Relaxed structures from a DFT study of the etch step (*NH)2(*O)SiF + H2O(g) → (*NH)2SiF(OH) + *OH (H2O breaking the Si-O back bond; NH in place of two of the site's O neighbours) on α-cristobalite SiO2(101) with 4.9 single silanols per nm²

They can include metastable forms, forms that only their symmetry keeps from distorting, and reference structures, such as a clean host or a free molecule. Many lattices were held, and may come from another functional. Learned potentials proposed many of the starting structures, and made any amorphous part.

A slab (1 F, 19 H, 2 N, 62 O and 32 Si atoms), relaxed in r2SCAN+rVV10 with the first 40 atoms held:
116
Lattice="12.8567 0 0 -2.0524 12.6918 0 0 0 22.5" pbc="T T F"
H 7.08 2.814 6
H 3.353 5.987 6
H -0.375 9.16 6
H 8.755 12.333 6
H 1.73 0.184 6.474
H 10.859 3.357 6.474
H 7.132 6.53 6.474
H 3.405 9.703 6.474
O 5.86 1.102 7.332
O 2.133 4.275 7.332
O 11.262 7.448 7.332
O 7.535 10.621 7.332
Si 6.589 2.542 7.355
Si 2.862 5.715 7.355
Si -0.866 8.888 7.355
Si 8.264 12.061 7.355
Si 2.254 0.295 7.843
O 9.267 0.518 7.774
Si 11.383 3.467 7.843
O 5.539 3.691 7.774
Si 7.656 6.64 7.843
O 1.812 6.864 7.774
Si 3.929 9.813 7.843
O 10.941 10.037 7.774
O 0 2.816 7.898
O 9.129 5.989 7.898
O 5.402 9.162 7.898
O 1.675 12.335 7.898
Si 5.232 0.017 8.345
O 2.383 1.84 8.29
Si 1.505 3.19 8.345
O 11.512 5.013 8.29
Si 10.634 6.363 8.345
O 7.785 8.186 8.29
Si 6.907 9.536 8.345
O 4.058 11.358 8.29
O 7.806 2.577 8.414
O 4.078 5.75 8.414
O 0.351 8.923 8.414
O 9.481 12.096 8.414
Si 5.377 4.889 8.849
Si 10.777 11.24 8.844
Si 9.104 1.716 8.856
O 10.409 2.671 8.866
O 6.679 5.846 8.867
Si 1.653 8.067 8.855
O 2.954 9.024 8.868
O -0.77 12.188 8.868
O 5.25 0.637 9.829
O 1.581 3.897 9.791
O 10.657 7.01 9.823
O 6.889 10.169 9.832
O 5.185 4.263 10.329
O 10.545 10.671 10.336
O 8.929 1.126 10.357
O 1.482 7.524 10.373
O 0.33 2.123 11.183
Si 0.972 3.605 11.246
Si 4.664 0.407 11.312
O 9.211 5.385 11.274
Si 10.023 6.783 11.29
O 5.558 8.466 11.327
Si 6.299 9.904 11.312
O 1.913 11.632 11.356
O 3.569 1.57 11.604
O -0.125 4.725 11.614
O 9.043 8.007 11.655
O 5.236 11.07 11.71
Si 9.568 1.367 11.832
Si 5.743 4.44 11.839
Si -1.73 10.845 11.831
Si 1.986 7.643 11.907
O -0.265 10.159 11.915
O 11.071 0.784 11.96
O 7.215 3.795 12.012
O 9.679 2.954 12.132
O 3.47 7.054 12.113
O 5.848 5.997 12.21
O -1.501 12.396 12.232
Si 12.604 1.105 12.3
Si 8.737 4.252 12.335
O 2.151 3.685 12.355
O 11.222 6.758 12.377
Si 5.034 7.375 12.417
O 2.066 9.196 12.415
O 7.511 9.99 12.375
Si 1.222 10.584 12.365
N 5.894 0.552 12.479
Si 3.393 2.725 12.729
H 6.044 1.502 12.808
O 4.75 3.606 12.824
Si -0.348 5.859 12.755
O 0.951 6.825 12.841
Si 8.824 9.14 12.801
Si 5.187 12.266 12.804
O 10.118 10.119 12.856
N 8.639 0.509 12.971
H 9.162 0.301 13.815
O -0.091 1.793 13.771
O 1.276 11.305 13.832
O 8.808 4.805 13.853
O 5.359 7.871 13.913
H 0.811 1.793 14.128
O 2.986 2.031 14.15
O -0.692 5.148 14.174
H 9.672 5.055 14.205
F 5.018 11.563 14.24
H 3.379 1.169 14.332
H -0.415 4.231 14.285
O 8.634 8.512 14.274
H 2.884 9.35 14.251
H 4.689 8.4 14.416
H 7.765 8.133 14.463
H 0.919 10.828 14.588
O 3.456 9.352 15.034
H 3.866 10.228 15.012

A slab (1 F, 19 H, 2 N, 62 O and 32 Si atoms), relaxed in r2SCAN+rVV10 with the first 40 atoms held:
116
Lattice="12.8567 0 0 -2.0524 12.6918 0 0 0 22.5" pbc="T T F"
H 7.08 2.814 6
H 3.353 5.987 6
H -0.375 9.16 6
H 8.755 12.333 6
H 1.73 0.184 6.474
H 10.859 3.357 6.474
H 7.132 6.53 6.474
H 3.405 9.703 6.474
O 5.86 1.102 7.332
O 2.133 4.275 7.332
O 11.262 7.448 7.332
O 7.535 10.621 7.332
Si 6.589 2.542 7.355
Si 2.862 5.715 7.355
Si -0.866 8.888 7.355
Si 8.264 12.061 7.355
Si 2.254 0.295 7.843
O 9.267 0.518 7.774
Si 11.383 3.467 7.843
O 5.539 3.691 7.774
Si 7.656 6.64 7.843
O 1.812 6.864 7.774
Si 3.929 9.813 7.843
O 10.941 10.037 7.774
O 0 2.816 7.898
O 9.129 5.989 7.898
O 5.402 9.162 7.898
O 1.675 12.335 7.898
Si 5.232 0.017 8.345
O 2.383 1.84 8.29
Si 1.505 3.19 8.345
O 11.512 5.013 8.29
Si 10.634 6.363 8.345
O 7.785 8.186 8.29
Si 6.907 9.536 8.345
O 4.058 11.358 8.29
O 7.806 2.577 8.414
O 4.078 5.75 8.414
O 0.351 8.923 8.414
O 9.481 12.096 8.414
Si 5.381 4.897 8.849
Si 1.65 8.066 8.847
Si 10.782 11.241 8.848
Si 9.1 1.71 8.87
O 10.406 2.668 8.866
O 6.685 5.845 8.864
O 2.954 9.018 8.868
O -0.771 12.195 8.868
O 5.195 0.651 9.825
O 1.546 3.867 9.807
O 10.657 7.007 9.824
O 6.957 10.18 9.815
O 1.436 7.485 10.339
O 8.887 1.143 10.378
O 5.199 4.345 10.36
O 10.616 10.667 10.351
O 0.099 2.194 11.19
Si 0.849 3.626 11.233
O 5.684 8.361 11.232
Si 6.271 9.881 11.241
Si 4.638 0.568 11.333
O 9.146 5.411 11.256
Si 9.982 6.801 11.27
O 5.065 10.921 11.448
O 3.46 1.689 11.517
O -0.191 4.82 11.546
O 9.005 8.039 11.601
O 1.974 11.79 11.622
Si 9.424 1.359 11.899
Si 5.667 4.536 11.898
Si 1.961 7.671 11.857
Si -1.743 10.907 11.871
O 3.447 7.065 12.018
O 10.92 0.769 12.082
H 6.202 1.975 12.144
O 7.134 3.875 12.126
O -0.253 10.313 12.102
O 9.552 2.962 12.158
O -1.608 12.475 12.234
Si 12.458 1.155 12.332
O 2.074 9.231 12.266
H 4.688 10.922 12.35
N 5.873 1.044 12.399
O 1.976 3.669 12.395
Si 8.686 4.305 12.353
O 5.808 6.056 12.375
O 11.153 6.802 12.394
Si 4.981 7.444 12.365
O 7.437 10.025 12.372
Si 1.287 10.618 12.483
Si 3.296 2.788 12.706
Si -0.385 5.921 12.721
Si 8.761 9.169 12.739
O 4.597 3.742 12.812
O 0.914 6.888 12.82
O 10.054 10.151 12.837
N 8.518 0.543 13.099
Si 6.897 0.42 13.582
H 9.165 0.065 13.721
O -0.182 1.841 13.799
O 8.895 4.935 13.841
O 5.016 8.175 13.811
O 4.444 11.566 13.949
O 1.484 11.115 14.038
H 0.719 1.785 14.149
O 2.954 2.094 14.142
O -0.725 5.179 14.132
H 9.802 4.902 14.178
H 5.88 8.408 14.171
O 8.436 8.471 14.173
H -0.34 4.306 14.275
H 8.761 7.577 14.322
H 3.548 11.402 14.283
H 3.662 1.625 14.594
H 1.092 10.564 14.723
F 6.675 1.253 14.928

A slab (1 F, 19 H, 2 N, 62 O and 32 Si atoms), relaxed in r2SCAN+rVV10 with the first 40 atoms held:
116
Lattice="12.8567 0 0 -2.0524 12.6918 0 0 0 22.5" pbc="T T F"
H 7.08 2.814 6
H 3.353 5.987 6
H -0.375 9.16 6
H 8.755 12.333 6
H 1.73 0.184 6.474
H 10.859 3.357 6.474
H 7.132 6.53 6.474
H 3.405 9.703 6.474
O 5.86 1.102 7.332
O 2.133 4.275 7.332
O 11.262 7.448 7.332
O 7.535 10.621 7.332
Si 6.589 2.542 7.355
Si 2.862 5.715 7.355
Si -0.866 8.888 7.355
Si 8.264 12.061 7.355
Si 2.254 0.295 7.843
O 9.267 0.518 7.774
Si 11.383 3.467 7.843
O 5.539 3.691 7.774
Si 7.656 6.64 7.843
O 1.812 6.864 7.774
Si 3.929 9.813 7.843
O 10.941 10.037 7.774
O 0 2.816 7.898
O 9.129 5.989 7.898
O 5.402 9.162 7.898
O 1.675 12.335 7.898
Si 5.232 0.017 8.345
O 2.383 1.84 8.29
Si 1.505 3.19 8.345
O 11.512 5.013 8.29
Si 10.634 6.363 8.345
O 7.785 8.186 8.29
Si 6.907 9.536 8.345
O 4.058 11.358 8.29
O 7.806 2.577 8.414
O 4.078 5.75 8.414
O 0.351 8.923 8.414
O 9.481 12.096 8.414
Si 10.779 11.239 8.85
Si 9.103 1.717 8.855
O 10.409 2.671 8.866
Si 5.378 4.892 8.854
O 6.68 5.849 8.866
Si 1.648 8.065 8.852
O 2.957 9.015 8.869
O -0.772 12.191 8.866
O 5.256 0.633 9.831
O 1.577 3.891 9.795
O 10.676 7.019 9.816
O 6.89 10.157 9.839
O 1.429 7.489 10.347
O 10.557 10.676 10.346
O 8.918 1.137 10.359
O 5.205 4.314 10.359
O 0.308 2.121 11.185
Si 0.958 3.598 11.246
O 9.182 5.382 11.207
Si 4.635 0.387 11.301
Si 10.008 6.773 11.257
O 5.545 8.463 11.337
Si 6.28 9.908 11.31
O 1.853 11.635 11.313
O 3.561 1.579 11.576
O -0.14 4.724 11.606
O 9.019 7.994 11.611
O 5.225 11.079 11.692
Si 9.542 1.381 11.838
Si 5.713 4.476 11.89
Si 1.937 7.649 11.875
Si -1.731 10.844 11.853
O 11.043 0.805 11.978
O 3.411 7.007 12.034
O -0.27 10.177 11.965
O 9.648 2.969 12.147
O 7.198 3.873 12.107
Si 12.58 1.112 12.313
Si 8.743 4.293 12.329
O 5.787 6.027 12.328
O 2.081 9.193 12.322
O -1.541 12.399 12.262
O 2.129 3.674 12.364
O 11.172 6.736 12.381
Si 4.93 7.397 12.396
O 7.48 9.98 12.394
Si 1.241 10.58 12.393
N 5.854 0.523 12.488
Si 3.371 2.703 12.725
Si -0.375 5.859 12.742
O 4.718 3.604 12.837
O 0.907 6.84 12.831
Si 8.797 9.115 12.761
O 10.081 10.099 12.844
Si 5.164 12.262 12.802
H 5.974 1.464 12.853
N 8.603 0.528 12.969
H 9.116 0.334 13.823
O -0.111 1.82 13.775
O 8.963 4.935 13.81
O 4.963 8.029 13.9
O 1.329 11.231 13.867
H 0.784 1.78 14.149
O 2.975 1.975 14.13
H 9.876 4.919 14.136
O -0.743 5.134 14.155
O 8.455 8.411 14.186
F 5.053 11.54 14.232
H 3.288 1.069 14.257
H -0.389 4.246 14.294
H 5.833 8.199 14.284
H 8.835 7.544 14.361
H 1.904 10.721 14.501
H 3.448 9.132 14.861
O 3.073 9.872 15.364
H 3.797 10.512 15.365

A slab (1 F, 19 H, 2 N, 62 O and 32 Si atoms), relaxed in r2SCAN+rVV10 with the first 40 atoms held:
116
Lattice="12.8567 0 0 -2.0524 12.6918 0 0 0 22.5" pbc="T T F"
H 7.08 2.814 6
H 3.353 5.987 6
H -0.375 9.16 6
H 8.755 12.333 6
H 1.73 0.184 6.474
H 10.859 3.357 6.474
H 7.132 6.53 6.474
H 3.405 9.703 6.474
O 5.86 1.102 7.332
O 2.133 4.275 7.332
O 11.262 7.448 7.332
O 7.535 10.621 7.332
Si 6.589 2.542 7.355
Si 2.862 5.715 7.355
Si -0.866 8.888 7.355
Si 8.264 12.061 7.355
Si 2.254 0.295 7.843
O 9.267 0.518 7.774
Si 11.383 3.467 7.843
O 5.539 3.691 7.774
Si 7.656 6.64 7.843
O 1.812 6.864 7.774
Si 3.929 9.813 7.843
O 10.941 10.037 7.774
O 0 2.816 7.898
O 9.129 5.989 7.898
O 5.402 9.162 7.898
O 1.675 12.335 7.898
Si 5.232 0.017 8.345
O 2.383 1.84 8.29
Si 1.505 3.19 8.345
O 11.512 5.013 8.29
Si 10.634 6.363 8.345
O 7.785 8.186 8.29
Si 6.907 9.536 8.345
O 4.058 11.358 8.29
O 7.806 2.577 8.414
O 4.078 5.75 8.414
O 0.351 8.923 8.414
O 9.481 12.096 8.414
Si 9.103 1.716 8.858
O 10.408 2.671 8.866
Si 5.378 4.892 8.854
O 6.68 5.849 8.866
Si 1.65 8.065 8.852
O 2.956 9.017 8.868
Si 10.779 11.24 8.85
O -0.773 12.192 8.866
O 5.248 0.643 9.825
O 1.571 3.887 9.798
O 10.672 7.016 9.819
O 6.898 10.167 9.832
O 1.446 7.483 10.348
O 10.559 10.676 10.347
O 8.913 1.14 10.363
O 5.201 4.321 10.36
O 0.265 2.146 11.196
Si 0.939 3.614 11.247
O 9.177 5.386 11.218
Si 4.614 0.415 11.293
Si 9.998 6.78 11.258
O 5.519 8.48 11.305
Si 6.259 9.925 11.291
O 1.808 11.674 11.305
O 3.554 1.621 11.559
O -0.142 4.762 11.593
O 9.007 8.004 11.601
O 5.204 11.101 11.645
Si 9.512 1.376 11.855
Si 5.7 4.498 11.892
Si 1.935 7.674 11.879
Si -1.75 10.858 11.861
O 11.015 0.809 12.01
O -0.289 10.196 12.004
O 7.18 3.89 12.12
O 3.406 7.039 12.091
O 9.617 2.966 12.165
Si 12.554 1.128 12.324
Si 8.728 4.3 12.34
O 5.782 6.053 12.316
O 2.073 9.227 12.287
O -1.563 12.416 12.259
O 2.103 3.688 12.372
O 11.159 6.755 12.387
Si 4.938 7.429 12.397
O 7.45 9.984 12.387
Si 1.23 10.609 12.391
N 5.83 0.536 12.48
Si 3.357 2.729 12.722
Si -0.38 5.885 12.738
Si 8.771 9.125 12.75
H 5.967 1.474 12.846
O 4.694 3.643 12.842
O 0.892 6.881 12.837
O 10.051 10.115 12.842
Si 5.123 12.248 12.795
N 8.566 0.515 12.975
H 9.073 0.32 13.832
O -0.12 1.83 13.788
O 8.951 4.948 13.819
O 5.041 8.084 13.89
O 1.36 11.252 13.867
H 0.78 1.788 14.15
O 2.968 1.988 14.123
H 9.863 4.928 14.146
O -0.731 5.149 14.151
H 5.933 8.251 14.224
O 8.422 8.41 14.17
F 4.974 11.472 14.18
H 3.315 1.096 14.262
H -0.386 4.256 14.274
H 8.798 7.54 14.339
H 1.921 10.728 14.494
H 3.71 9.381 14.828
O 2.939 9.656 15.351
H 2.511 8.828 15.593

A slab (1 F, 19 H, 2 N, 62 O and 32 Si atoms), relaxed in r2SCAN+rVV10 with the first 40 atoms held:
116
Lattice="12.8567 0 0 -2.0524 12.6918 0 0 0 22.5" pbc="T T F"
H 7.08 2.814 6
H 3.353 5.987 6
H -0.375 9.16 6
H 8.755 12.333 6
H 1.73 0.184 6.474
H 10.859 3.357 6.474
H 7.132 6.53 6.474
H 3.405 9.703 6.474
O 5.86 1.102 7.332
O 2.133 4.275 7.332
O 11.262 7.448 7.332
O 7.535 10.621 7.332
Si 6.589 2.542 7.355
Si 2.862 5.715 7.355
Si -0.866 8.888 7.355
Si 8.264 12.061 7.355
Si 2.254 0.295 7.843
O 9.267 0.518 7.774
Si 11.383 3.467 7.843
O 5.539 3.691 7.774
Si 7.656 6.64 7.843
O 1.812 6.864 7.774
Si 3.929 9.813 7.843
O 10.941 10.037 7.774
O 0 2.816 7.898
O 9.129 5.989 7.898
O 5.402 9.162 7.898
O 1.675 12.335 7.898
Si 5.232 0.017 8.345
O 2.383 1.84 8.29
Si 1.505 3.19 8.345
O 11.512 5.013 8.29
Si 10.634 6.363 8.345
O 7.785 8.186 8.29
Si 6.907 9.536 8.345
O 4.058 11.358 8.29
O 7.806 2.577 8.414
O 4.078 5.75 8.414
O 0.351 8.923 8.414
O 9.481 12.096 8.414
Si 1.648 8.064 8.85
Si 10.781 11.24 8.847
Si 9.104 1.716 8.854
O 10.408 2.671 8.866
Si 5.377 4.892 8.853
O 6.68 5.848 8.866
O 2.955 9.017 8.869
O -0.771 12.193 8.866
O 5.258 0.639 9.829
O 1.589 3.9 9.79
O 10.66 7.012 9.823
O 6.89 10.149 9.843
O 1.423 7.481 10.34
O 10.576 10.675 10.344
O 8.926 1.126 10.356
O 5.194 4.303 10.351
O 0.326 2.128 11.17
Si 0.975 3.605 11.241
Si 4.661 0.39 11.306
O 9.202 5.39 11.265
Si 10.027 6.782 11.287
Si 6.306 9.882 11.325
O 1.9 11.628 11.331
O 5.555 8.448 11.35
O 3.575 1.563 11.601
O -0.123 4.725 11.608
O 9.05 8.008 11.659
O 5.246 11.053 11.721
Si 9.571 1.373 11.826
Si -1.693 10.856 11.841
Si 5.732 4.459 11.871
Si 1.969 7.62 11.856
O -0.234 10.177 11.949
O 11.072 0.79 11.958
O 7.208 3.823 12.048
O 3.439 6.967 11.976
O 9.671 2.959 12.131
O -1.487 12.413 12.236
Si 12.607 1.112 12.292
Si 8.74 4.264 12.338
O 5.826 6.006 12.309
O 2.125 9.168 12.301
O 2.149 3.675 12.356
O 11.217 6.743 12.382
Si 4.95 7.363 12.4
O 7.51 9.962 12.4
Si 1.282 10.548 12.374
N 5.894 0.534 12.478
Si 3.389 2.711 12.729
H 6.034 1.484 12.812
O 4.742 3.598 12.836
Si -0.343 5.856 12.752
O 0.948 6.83 12.835
Si 8.853 9.145 12.803
O 10.127 10.14 12.849
Si 5.197 12.264 12.793
N 8.642 0.514 12.967
H 9.169 0.303 13.808
O -0.096 1.817 13.759
O 8.852 4.828 13.853
O 5.085 7.905 13.917
O 1.375 11.176 13.87
H 0.802 1.798 14.127
O 2.982 2.008 14.147
H -0.419 4.204 14.25
H 9.734 5.043 14.184
O -0.677 5.13 14.169
F 5.053 11.566 14.246
H 3.326 1.118 14.298
H 4.394 8.472 14.304
O 8.715 8.522 14.288
H 7.927 8 14.471
H 1.91 10.65 14.491
H 4.014 10.424 15.109
O 3.358 9.717 15.236
H 3.356 9.513 16.177

A slab (1 F, 19 H, 2 N, 62 O and 32 Si atoms), relaxed in r2SCAN+rVV10 with the first 40 atoms held:
116
Lattice="12.8567 0 0 -2.0524 12.6918 0 0 0 22.5" pbc="T T F"
H 7.08 2.814 6
H 3.353 5.987 6
H -0.375 9.16 6
H 8.755 12.333 6
H 1.73 0.184 6.474
H 10.859 3.357 6.474
H 7.132 6.53 6.474
H 3.405 9.703 6.474
O 5.86 1.102 7.332
O 2.133 4.275 7.332
O 11.262 7.448 7.332
O 7.535 10.621 7.332
Si 6.589 2.542 7.355
Si 2.862 5.715 7.355
Si -0.866 8.888 7.355
Si 8.264 12.061 7.355
Si 2.254 0.295 7.843
O 9.267 0.518 7.774
Si 11.383 3.467 7.843
O 5.539 3.691 7.774
Si 7.656 6.64 7.843
O 1.812 6.864 7.774
Si 3.929 9.813 7.843
O 10.941 10.037 7.774
O 0 2.816 7.898
O 9.129 5.989 7.898
O 5.402 9.162 7.898
O 1.675 12.335 7.898
Si 5.232 0.017 8.345
O 2.383 1.84 8.29
Si 1.505 3.19 8.345
O 11.512 5.013 8.29
Si 10.634 6.363 8.345
O 7.785 8.186 8.29
Si 6.907 9.536 8.345
O 4.058 11.358 8.29
O 7.806 2.577 8.414
O 4.078 5.75 8.414
O 0.351 8.923 8.414
O 9.481 12.096 8.414
Si 10.779 11.239 8.85
Si 9.103 1.717 8.854
O 10.409 2.671 8.866
Si 5.378 4.892 8.855
O 6.68 5.849 8.866
Si 1.648 8.065 8.852
O 2.957 9.015 8.869
O -0.773 12.191 8.866
O 5.256 0.633 9.83
O 1.577 3.891 9.795
O 10.677 7.018 9.817
O 6.891 10.157 9.839
O 1.429 7.486 10.345
O 10.557 10.676 10.346
O 8.917 1.137 10.357
O 5.206 4.315 10.36
O 0.308 2.12 11.183
Si 0.958 3.598 11.246
O 9.181 5.383 11.208
Si 4.635 0.387 11.301
Si 10.009 6.773 11.257
O 5.545 8.461 11.335
Si 6.279 9.907 11.31
O 1.851 11.636 11.312
O 3.562 1.579 11.577
O -0.141 4.723 11.606
O 9.021 7.995 11.61
O 5.225 11.077 11.693
Si 9.542 1.379 11.836
Si 5.714 4.476 11.892
Si 1.937 7.646 11.873
Si -1.73 10.844 11.853
O 11.043 0.804 11.976
O 3.411 7.004 12.032
O -0.27 10.177 11.964
O 9.647 2.968 12.144
O 7.198 3.873 12.109
Si 12.58 1.112 12.31
Si 8.744 4.292 12.329
O 5.787 6.028 12.331
O 2.081 9.191 12.317
O -1.54 12.399 12.262
O 2.129 3.673 12.364
O 11.172 6.736 12.382
Si 4.93 7.396 12.394
O 7.479 9.977 12.395
Si 1.243 10.578 12.39
N 5.855 0.522 12.487
Si 3.372 2.704 12.725
Si -0.375 5.858 12.742
O 4.719 3.604 12.838
O 0.907 6.839 12.831
Si 8.798 9.115 12.761
O 10.081 10.1 12.844
Si 5.164 12.261 12.803
H 5.969 1.46 12.861
N 8.605 0.525 12.968
H 9.122 0.325 13.818
O -0.113 1.821 13.773
O 8.968 4.929 13.812
O 4.962 8.032 13.898
O 1.334 11.227 13.865
H 0.782 1.783 14.146
O 2.976 1.977 14.131
H 9.882 4.914 14.134
O -0.743 5.132 14.155
O 8.461 8.409 14.186
F 5.051 11.542 14.234
H 3.293 1.072 14.261
H -0.39 4.244 14.291
H 5.833 8.203 14.278
H 8.845 7.543 14.361
H 1.906 10.715 14.499
H 3.479 9.153 14.845
O 3.07 9.862 15.368
H 3.773 10.522 15.413

A slab (1 F, 19 H, 2 N, 62 O and 32 Si atoms), relaxed in r2SCAN+rVV10 with the first 40 atoms held:
116
Lattice="12.8567 0 0 -2.0524 12.6918 0 0 0 22.5" pbc="T T F"
H 7.08 2.814 6
H 3.353 5.987 6
H -0.375 9.16 6
H 8.755 12.333 6
H 1.73 0.184 6.474
H 10.859 3.357 6.474
H 7.132 6.53 6.474
H 3.405 9.703 6.474
O 5.86 1.102 7.332
O 2.133 4.275 7.332
O 11.262 7.448 7.332
O 7.535 10.621 7.332
Si 6.589 2.542 7.355
Si 2.862 5.715 7.355
Si -0.866 8.888 7.355
Si 8.264 12.061 7.355
Si 2.254 0.295 7.843
O 9.267 0.518 7.774
Si 11.383 3.467 7.843
O 5.539 3.691 7.774
Si 7.656 6.64 7.843
O 1.812 6.864 7.774
Si 3.929 9.813 7.843
O 10.941 10.037 7.774
O 0 2.816 7.898
O 9.129 5.989 7.898
O 5.402 9.162 7.898
O 1.675 12.335 7.898
Si 5.232 0.017 8.345
O 2.383 1.84 8.29
Si 1.505 3.19 8.345
O 11.512 5.013 8.29
Si 10.634 6.363 8.345
O 7.785 8.186 8.29
Si 6.907 9.536 8.345
O 4.058 11.358 8.29
O 7.806 2.577 8.414
O 4.078 5.75 8.414
O 0.351 8.923 8.414
O 9.481 12.096 8.414
Si 5.38 4.897 8.849
Si 9.099 1.71 8.868
O 10.405 2.665 8.869
O 6.682 5.849 8.864
Si 1.651 8.066 8.852
O 2.954 9.021 8.864
Si 10.783 11.239 8.851
O -0.772 12.196 8.865
O 5.206 0.656 9.821
O 1.544 3.879 9.802
O 10.646 7.011 9.824
O 6.986 10.181 9.815
O 1.451 7.489 10.345
O 8.871 1.113 10.373
O 5.203 4.337 10.357
O 10.617 10.668 10.352
O 0.085 2.237 11.194
Si 0.847 3.663 11.232
O 5.565 8.46 11.236
Si 6.276 9.91 11.234
H 5.28 11.896 11.165
Si 4.618 0.57 11.327
O 9.119 5.454 11.279
Si 9.97 6.834 11.274
O 3.477 1.723 11.524
O -0.183 4.866 11.54
O 5.087 10.994 11.456
O 9.005 8.087 11.594
O 1.934 11.802 11.57
Si 9.429 1.378 11.892
Si 5.667 4.561 11.893
Si 1.952 7.709 11.871
Si -1.731 10.93 11.87
H 6.279 1.91 12.039
O 10.922 0.789 12.071
O 9.543 2.983 12.093
O 7.129 3.899 12.138
O 3.426 7.078 12.069
O -0.255 10.329 12.107
O 2.092 9.273 12.234
O -1.601 12.506 12.195
N 5.917 1.004 12.34
Si 12.462 1.178 12.326
O 5.813 6.104 12.308
O 1.98 3.704 12.387
Si 8.683 4.322 12.358
O 11.137 6.831 12.398
Si 4.959 7.474 12.376
O 7.417 10.041 12.377
Si 1.281 10.646 12.507
Si 3.298 2.824 12.71
Si -0.394 5.96 12.723
Si 8.763 9.211 12.741
O 4.596 3.784 12.819
O 0.892 6.938 12.827
O 10.044 10.201 12.835
N 8.514 0.554 13.081
H 4.553 10.939 13.47
Si 6.887 0.425 13.598
H 9.162 0.079 13.705
O -0.181 1.846 13.798
O 5.072 8.192 13.824
O 8.918 4.883 13.862
O 2.949 2.132 14.142
O -0.743 5.205 14.123
O 1.373 11.091 14.06
O 4.367 11.641 14.11
H 0.711 1.766 14.166
H 9.834 4.882 14.176
H 5.953 8.285 14.209
O 8.41 8.527 14.172
H -0.308 4.362 14.3
H 2.276 11.203 14.396
H 8.958 7.804 14.49
H 3.641 1.657 14.611
F 6.659 1.32 14.893

A slab (1 F, 19 H, 2 N, 62 O and 32 Si atoms), relaxed in r2SCAN+rVV10 with the first 40 atoms held:
116
Lattice="12.8567 0 0 -2.0524 12.6918 0 0 0 22.5" pbc="T T F"
H 7.08 2.814 6
H 3.353 5.987 6
H -0.375 9.16 6
H 8.755 12.333 6
H 1.73 0.184 6.474
H 10.859 3.357 6.474
H 7.132 6.53 6.474
H 3.405 9.703 6.474
O 5.86 1.102 7.332
O 2.133 4.275 7.332
O 11.262 7.448 7.332
O 7.535 10.621 7.332
Si 6.589 2.542 7.355
Si 2.862 5.715 7.355
Si -0.866 8.888 7.355
Si 8.264 12.061 7.355
Si 2.254 0.295 7.843
O 9.267 0.518 7.774
Si 11.383 3.467 7.843
O 5.539 3.691 7.774
Si 7.656 6.64 7.843
O 1.812 6.864 7.774
Si 3.929 9.813 7.843
O 10.941 10.037 7.774
O 0 2.816 7.898
O 9.129 5.989 7.898
O 5.402 9.162 7.898
O 1.675 12.335 7.898
Si 5.232 0.017 8.345
O 2.383 1.84 8.29
Si 1.505 3.19 8.345
O 11.512 5.013 8.29
Si 10.634 6.363 8.345
O 7.785 8.186 8.29
Si 6.907 9.536 8.345
O 4.058 11.358 8.29
O 7.806 2.577 8.414
O 4.078 5.75 8.414
O 0.351 8.923 8.414
O 9.481 12.096 8.414
Si 10.784 11.24 8.849
Si 9.098 1.709 8.871
O 10.404 2.667 8.865
Si 5.38 4.896 8.85
O 6.683 5.848 8.863
Si 1.649 8.064 8.851
O 2.954 9.028 8.878
O -0.77 12.194 8.865
O 5.213 0.656 9.821
O 1.55 3.871 9.804
O 10.644 6.999 9.829
O 6.938 10.179 9.819
O 1.449 7.479 10.341
O 10.623 10.663 10.348
O 8.88 1.116 10.367
O 5.196 4.34 10.358
O 0.094 2.205 11.18
Si 0.857 3.629 11.234
O 5.663 8.317 11.172
Si 6.272 9.822 11.24
H 4.192 10.628 11.183
Si 4.652 0.536 11.333
O 9.148 5.41 11.291
Si 9.983 6.799 11.286
O 3.459 1.632 11.541
O 2.039 11.72 11.531
O -0.17 4.831 11.554
O 9.011 8.045 11.619
O 5.043 10.833 11.591
Si 9.429 1.329 11.887
Si 5.673 4.503 11.898
Si 1.969 7.673 11.863
Si -1.717 10.915 11.864
O 3.452 7.052 12.025
O 10.932 0.747 12.051
H 6.247 1.902 12.138
O 9.559 2.934 12.128
O 7.142 3.849 12.107
O -0.228 10.324 12.078
O 2.119 9.239 12.231
O -1.585 12.486 12.209
Si 12.462 1.153 12.317
N 5.899 0.977 12.391
O 1.995 3.652 12.384
Si 8.693 4.272 12.361
O 5.809 6.026 12.385
O 11.162 6.807 12.4
Si 4.991 7.414 12.35
O 7.417 10.007 12.366
Si 1.308 10.619 12.489
Si 3.298 2.752 12.714
Si -0.374 5.929 12.732
Si 8.771 9.191 12.742
O 4.61 3.694 12.804
O 0.918 6.904 12.825
O 10.061 10.172 12.824
N 8.533 0.494 13.078
H 4.622 10.852 13.546
Si 6.911 0.354 13.594
H 9.191 0.089 13.74
O -0.19 1.837 13.784
O 5.084 8.213 13.759
O 8.888 4.847 13.866
O 1.402 11.094 14.031
O -0.711 5.183 14.138
O 4.381 11.581 14.136
H 0.697 1.75 14.162
O 2.941 2.084 14.155
H 9.791 4.829 14.211
H 5.951 8.279 14.181
O 8.417 8.538 14.188
H -0.313 4.318 14.29
H 2.309 11.203 14.361
H 8.983 7.843 14.534
H 3.623 1.583 14.61
F 6.714 1.253 14.898
